Relaxed surfaces of NiSTl (P4/nmm)

Miller indices refer to the conventional cell with roughly a = 3.7 Å, c = 8.6 Å. A slab's termination, or an adsorbate's site, needn't be the most stable one. Unless it was free, the lattice is the bulk crystal's, which may come from another functional.

A (001) slab (4 Ni, 4 S and 4 Tl atoms, net moment 1 μB), relaxed in r2SCAN+rVV10:
12
Lattice="3.7968 0 0 0 3.7968 0 0 0 28.0243" pbc="T T F"
Tl 2.848 2.848 7.236
S 0.949 0.949 8.746
Ni 2.848 0.949 9.97
Ni 0.949 2.848 9.97
S 2.848 2.848 11.199
Tl 0.949 0.949 12.744
Tl 2.848 2.848 15.28
S 0.949 0.949 16.825
Ni 2.848 0.949 18.055
Ni 0.949 2.848 18.055
S 2.848 2.848 19.278
Tl 0.949 0.949 20.788

A (105) slab (14 Ni, 14 S and 14 Tl atoms, net moment 6.2 μB), relaxed in r2SCAN+rVV10 with the first 18 atoms held:
42
Lattice="3.7968 0 0 0 20.6309 0 0 0 27.6798" pbc="T T F"
Tl 0.949 11.353 11.66
Ni 0.949 17.68 11.982
S 2.848 13.704 12.336
S 0.949 19.909 12.371
Ni 2.848 15.933 12.725
Tl 2.848 1.628 13.047
Tl 0.949 7.86 13.146
Ni 0.949 14.186 13.468
S 2.848 10.21 13.822
S 0.949 16.415 13.858
Ni 2.848 12.439 14.212
Tl 2.848 18.766 14.534
Tl 0.949 4.366 14.633
Ni 0.949 10.692 14.955
S 2.848 6.717 15.309
S 0.949 12.921 15.344
Ni 2.848 8.946 15.698
Tl 2.848 15.272 16.02
Tl 0.949 1.614 7.111
S 2.848 3.95 8.034
Tl 0.949 18.445 8.667
Ni 0.949 3.588 9.028
S 2.848 0.134 9.206
Ni 2.848 2.28 10.052
Tl 0.949 14.946 10.233
Ni 0.949 0.588 10.342
Tl 2.848 5.357 10.583
S 2.848 17.309 10.864
S 0.949 2.866 11.081
Ni 2.848 19.656 11.158
Ni 0.949 6.969 16.521
S 2.848 3.128 16.599
S 0.949 9.316 16.815
Tl 0.949 0.638 17.097
Ni 2.848 5.407 17.338
Tl 2.848 11.679 17.446
Ni 0.949 3.714 17.628
S 0.949 5.86 18.473
Ni 2.848 2.406 18.652
Tl 2.848 8.18 19.013
S 0.949 2.044 19.646
Tl 2.848 4.381 20.569

A (105) slab (22 Ni, 22 S and 22 Tl atoms, net moment 5.3 μB), relaxed in r2SCAN+rVV10 with the first 18 atoms held:
66
Lattice="3.7968 0 0 0 20.6309 0 0 0 33.6261" pbc="T T F"
Tl 0.949 4.366 14.633
Ni 0.949 10.692 14.955
S 2.848 6.717 15.309
S 0.949 12.921 15.344
Ni 2.848 8.946 15.698
Tl 2.848 15.272 16.02
Tl 0.949 0.873 16.119
Ni 0.949 7.199 16.441
S 2.848 3.223 16.795
S 0.949 9.428 16.831
Ni 2.848 5.452 17.185
Tl 2.848 11.778 17.507
Tl 0.949 18.01 17.606
Ni 0.949 3.705 17.928
S 0.949 5.934 18.317
S 2.848 20.36 18.282
Ni 2.848 1.958 18.671
Tl 2.848 8.285 18.993
Tl 0.949 1.951 7.168
S 2.848 4.145 8.364
Tl 0.949 18.633 8.605
S 2.848 0.333 9.143
Ni 0.949 3.659 9.323
Tl 0.949 15.11 10.138
Ni 0.949 0.696 10.218
Ni 2.848 2.355 10.359
S 2.848 17.469 10.798
Tl 2.848 5.4 10.943
Ni 2.848 19.827 11.077
S 0.949 2.898 11.368
Tl 0.949 11.388 11.642
Ni 0.949 17.677 12.051
S 2.848 13.751 12.199
S 0.949 19.949 12.253
Ni 2.848 16.019 12.559
Tl 0.949 7.894 13.156
Tl 2.848 1.509 13.262
Ni 0.949 13.973 13.314
S 2.848 10.281 13.838
S 0.949 16.258 13.813
Ni 2.848 12.578 14.248
Tl 2.848 18.647 14.406
Tl 0.949 14.635 19.22
Ni 0.949 0.073 19.378
S 0.949 2.369 19.788
S 2.848 17.024 19.813
Ni 2.848 19.309 20.312
Tl 0.949 11.142 20.364
Tl 2.848 4.757 20.47
Ni 0.949 17.263 21.067
S 2.848 13.332 21.373
S 0.949 19.531 21.427
Ni 2.848 15.605 21.575
Tl 2.848 1.263 21.984
S 2.848 9.753 22.259
Ni 0.949 13.454 22.549
Tl 0.949 7.251 22.683
S 0.949 15.813 22.828
Ni 0.949 10.295 23.268
Ni 2.848 11.955 23.408
Tl 2.848 18.172 23.488
Ni 2.848 8.992 24.303
S 0.949 12.318 24.483
Tl 2.848 14.649 25.021
S 0.949 8.506 25.262
Tl 2.848 10.7 26.459

A (103) slab (10 Ni, 10 S and 10 Tl atoms, net moment 4.4 μB), relaxed in r2SCAN+rVV10 with the first 12 atoms held:
30
Lattice="3.7968 0 0 0 13.9638 0 0 0 26.6115" pbc="T T F"
Tl 0.949 10.064 11.593
Ni 2.848 0.801 11.659
S 2.848 12.505 11.753
S 0.949 1.514 12.663
Tl 2.848 3.954 12.823
Ni 0.949 13.217 12.757
Tl 0.949 6.967 13.789
S 2.848 9.408 13.949
Ni 2.848 11.668 13.855
S 0.949 12.38 14.859
Tl 2.848 0.857 15.019
Ni 0.949 10.12 14.953
Tl 0.949 2.84 7.144
S 2.848 5.383 7.425
Ni 0.949 5.292 8.432
Tl 2.848 7.507 9.396
Tl 0.949 13.522 9.45
S 2.848 1.967 9.719
Ni 2.848 4.606 9.821
Ni 0.949 3.047 9.939
S 0.949 5.235 10.676
S 2.848 5.686 15.936
Ni 2.848 7.874 16.673
Ni 0.949 6.315 16.79
S 0.949 8.954 16.893
Tl 0.949 3.414 17.216
Tl 2.848 11.363 17.161
Ni 2.848 5.629 18.179
S 0.949 5.538 19.186
Tl 2.848 8.081 19.468

A (106) slab (18 Ni, 18 S and 18 Tl atoms, net moment 5.1 μB), relaxed in r2SCAN+rVV10 with the first 30 atoms held:
54
Lattice="3.7968 0 0 0 24.1703 0 0 0 29.1442" pbc="T T F"
Ni 0.949 20.608 11.717
Tl 2.848 4.521 11.793
S 2.848 16.618 11.826
S 0.949 22.808 12.243
Tl 0.949 10.735 12.276
Ni 2.848 18.818 12.352
Ni 0.949 17.029 12.986
Tl 2.848 0.943 13.062
S 2.848 13.039 13.095
Tl 0.949 7.156 13.544
S 0.949 19.23 13.512
Ni 2.848 15.24 13.62
Ni 0.949 13.451 14.255
Tl 2.848 21.534 14.331
S 2.848 9.461 14.364
Tl 0.949 3.578 14.813
S 0.949 15.651 14.781
Ni 2.848 11.661 14.889
Ni 0.949 9.872 15.524
S 2.848 5.882 15.632
Tl 2.848 17.956 15.6
S 0.949 12.073 16.05
Tl 0.949 -0.001 16.082
Ni 2.848 8.083 16.158
Ni 0.949 6.294 16.793
S 2.848 2.304 16.901
Tl 2.848 14.377 16.869
S 0.949 8.494 17.318
Ni 2.848 4.505 17.427
Tl 0.949 20.591 17.351
Tl 0.949 1.772 7.441
Tl 0.949 21.661 8.462
S 2.848 4.151 8.824
S 2.848 24.003 9.119
Ni 0.949 3.606 9.593
Tl 0.949 17.991 9.777
Ni 2.848 2.009 9.879
Ni 0.949 23.983 10.285
S 2.848 20.276 10.561
Tl 0.949 14.34 11.034
S 0.949 2.038 11.073
Ni 2.848 22.541 11.093
Ni 0.949 2.571 18.052
Tl 2.848 10.772 18.11
S 2.848 23.074 18.071
S 0.949 4.836 18.583
Ni 2.848 1.129 18.859
Ni 0.949 23.103 19.265
Tl 2.848 7.121 19.367
Ni 2.848 21.506 19.552
S 0.949 1.109 20.025
S 0.949 20.961 20.32
Tl 2.848 3.452 20.682
Tl 2.848 23.34 21.703

A (103) slab (10 Ni, 10 S and 10 Tl atoms, net moment 5.3 μB), relaxed in r2SCAN+rVV10:
30
Lattice="3.7968 0 0 0 13.9638 0 0 0 24.4152" pbc="T T F"
Tl 0.949 8.85 7.175
S 2.848 11.214 7.352
S 0.949 0.247 7.688
Ni 2.848 13.317 8.05
Ni 0.949 11.757 8.356
Tl 2.848 2.32 8.454
Tl 0.949 5.632 9.293
Ni 2.848 10.397 9.43
S 2.848 8.059 9.567
S 0.949 10.815 10.573
Ni 0.949 8.472 10.665
Tl 2.848 13.277 10.711
Tl 0.949 2.39 11.548
S 2.848 4.858 11.605
Ni 2.848 7.209 11.728
Ni 0.949 5.233 12.687
S 0.949 7.585 12.81
Tl 2.848 10.052 12.868
Ni 2.848 3.97 13.75
Tl 0.949 13.129 13.704
S 2.848 1.627 13.842
S 0.949 4.384 14.848
Ni 0.949 2.046 14.985
Tl 2.848 6.811 15.123
Tl 0.949 10.123 15.961
Ni 2.848 0.685 16.059
Ni 0.949 13.089 16.365
S 2.848 12.196 16.727
S 0.949 1.228 17.063
Tl 2.848 3.592 17.24

A (104) slab (12 Ni, 12 S and 12 Tl atoms, net moment 6.5 μB), relaxed in r2SCAN+rVV10 with the first 18 atoms held:
36
Lattice="3.7968 0 0 0 17.2016 0 0 0 27.3201" pbc="T T F"
Tl 2.848 5.934 11.206
S 2.848 14.551 11.236
Ni 2.848 16.805 11.431
Ni 0.949 15.129 12.323
S 0.949 0.181 12.518
Tl 0.949 8.798 12.549
Tl 2.848 2.581 12.988
S 2.848 11.198 13.019
Ni 2.848 13.453 13.214
Ni 0.949 11.777 14.106
Tl 0.949 5.446 14.332
S 0.949 14.031 14.301
S 2.848 7.846 14.802
Tl 2.848 16.431 14.771
Ni 2.848 10.1 14.997
Ni 0.949 8.424 15.889
Tl 0.949 2.094 16.115
S 0.949 10.679 16.084
Tl 0.949 2.542 7.3
S 2.848 5.079 8.333
Tl 0.949 15.644 8.952
S 2.848 0.871 9.224
Ni 0.949 4.67 9.18
Ni 2.848 3.13 9.702
Ni 0.949 0.98 10.416
Tl 0.949 12.189 10.765
S 0.949 3.32 10.859
S 2.848 4.708 16.461
Tl 2.848 13.04 16.555
Ni 2.848 7.047 16.905
Ni 0.949 4.898 17.618
Ni 2.848 3.358 18.14
S 0.949 7.156 18.096
Tl 2.848 9.586 18.368
S 0.949 2.949 18.987
Tl 2.848 5.486 20.02

A (205) slab (18 Ni, 18 S and 18 Tl atoms, net moment 9.7 μB), relaxed in r2SCAN+rVV10:
54
Lattice="3.7968 0 0 0 24.9275 0 0 0 25.473" pbc="T T F"
Tl 0.949 19.885 7.503
S 2.848 22.253 7.503
S 0.949 0.332 7.587
Ni 2.848 24.402 8.019
Tl 2.848 2.472 8.16
Ni 0.949 22.88 8.468
Tl 0.949 5.851 8.631
S 2.848 8.239 8.628
S 0.949 11.261 8.719
Ni 2.848 10.39 9.145
Tl 2.848 13.387 9.314
Ni 0.949 8.856 9.593
Ni 2.848 21.595 9.635
Tl 0.949 16.835 9.885
S 2.848 19.283 9.945
S 0.949 22.116 10.75
Tl 2.848 24.599 10.673
Ni 2.848 7.581 10.767
Ni 0.949 19.764 10.996
S 2.848 5.274 11.068
Tl 0.949 2.826 11.242
Tl 2.848 10.583 11.801
S 0.949 8.112 11.878
Ni 0.949 5.65 12.075
Ni 2.848 18.638 12.193
S 2.848 16.276 12.252
Tl 0.949 13.802 12.382
Tl 2.848 21.596 13.091
S 0.949 19.122 13.221
Ni 0.949 16.76 13.28
Ni 2.848 4.821 13.398
S 2.848 2.358 13.595
Tl 0.949 24.815 13.672
Tl 2.848 7.645 14.231
S 0.949 5.197 14.405
Ni 2.848 15.634 14.477
Ni 0.949 2.89 14.706
S 2.848 13.281 14.723
Tl 0.949 10.798 14.8
S 0.949 16.114 15.528
Tl 2.848 18.563 15.588
Ni 0.949 13.803 15.838
Ni 2.848 1.614 15.88
Tl 0.949 22.011 16.159
Ni 0.949 0.08 16.328
S 0.949 2.231 16.845
Tl 2.848 4.619 16.842
S 2.848 24.136 16.754
Ni 2.848 12.518 17.005
Tl 0.949 7.998 17.313
Ni 0.949 10.996 17.454
S 2.848 10.138 17.886
S 0.949 13.145 17.97
Tl 2.848 15.512 17.97

A (205) slab (18 Ni, 18 S and 18 Tl atoms, net moment 9.5 μB), relaxed in r2SCAN+rVV10 with the first 24 atoms held:
54
Lattice="3.7968 0 0 0 24.9275 0 0 0 27.3479" pbc="T T F"
S 0.949 13.437 11.536
Tl 2.848 15.882 11.48
Ni 0.949 11.193 11.828
Ni 2.848 23.657 11.828
S 2.848 21.413 12.121
Tl 0.949 18.968 12.177
Tl 2.848 1.972 12.71
S 0.949 24.455 12.766
Ni 2.848 9.747 13.059
Ni 0.949 22.211 13.059
Tl 0.949 5.059 13.407
S 2.848 7.504 13.352
Tl 2.848 12.99 13.94
S 0.949 10.545 13.996
Ni 0.949 8.302 14.289
Ni 2.848 20.765 14.289
Tl 0.949 16.077 14.638
S 2.848 18.522 14.582
S 0.949 21.563 15.227
Tl 2.848 24.008 15.171
Ni 2.848 6.856 15.519
Ni 0.949 19.32 15.519
S 2.848 4.612 15.812
Tl 0.949 2.167 15.868
Tl 0.949 0.386 7.2
S 2.848 2.916 7.278
Ni 0.949 2.908 8.331
Tl 0.949 11.586 8.452
S 2.848 14.594 8.741
Tl 2.848 5.209 9.013
Ni 0.949 14.112 9.481
Tl 0.949 22.233 9.736
Ni 2.848 2.351 9.794
S 2.848 24.662 9.797
Ni 0.949 0.817 10.025
Ni 2.848 12.903 10.484
S 0.949 3.099 10.562
S 2.848 10.571 10.797
Tl 0.949 8.1 10.913
Tl 2.848 9.949 16.435
S 0.949 7.478 16.551
S 2.848 14.95 16.786
Ni 0.949 5.146 16.864
Ni 2.848 17.232 17.323
Ni 0.949 15.698 17.554
S 0.949 18.315 17.551
Tl 2.848 20.743 17.612
Ni 2.848 3.937 17.867
Tl 0.949 12.84 18.335
S 0.949 3.455 18.607
Tl 2.848 6.463 18.895
Ni 2.848 15.141 19.017
S 0.949 15.133 20.07
Tl 2.848 17.663 20.148
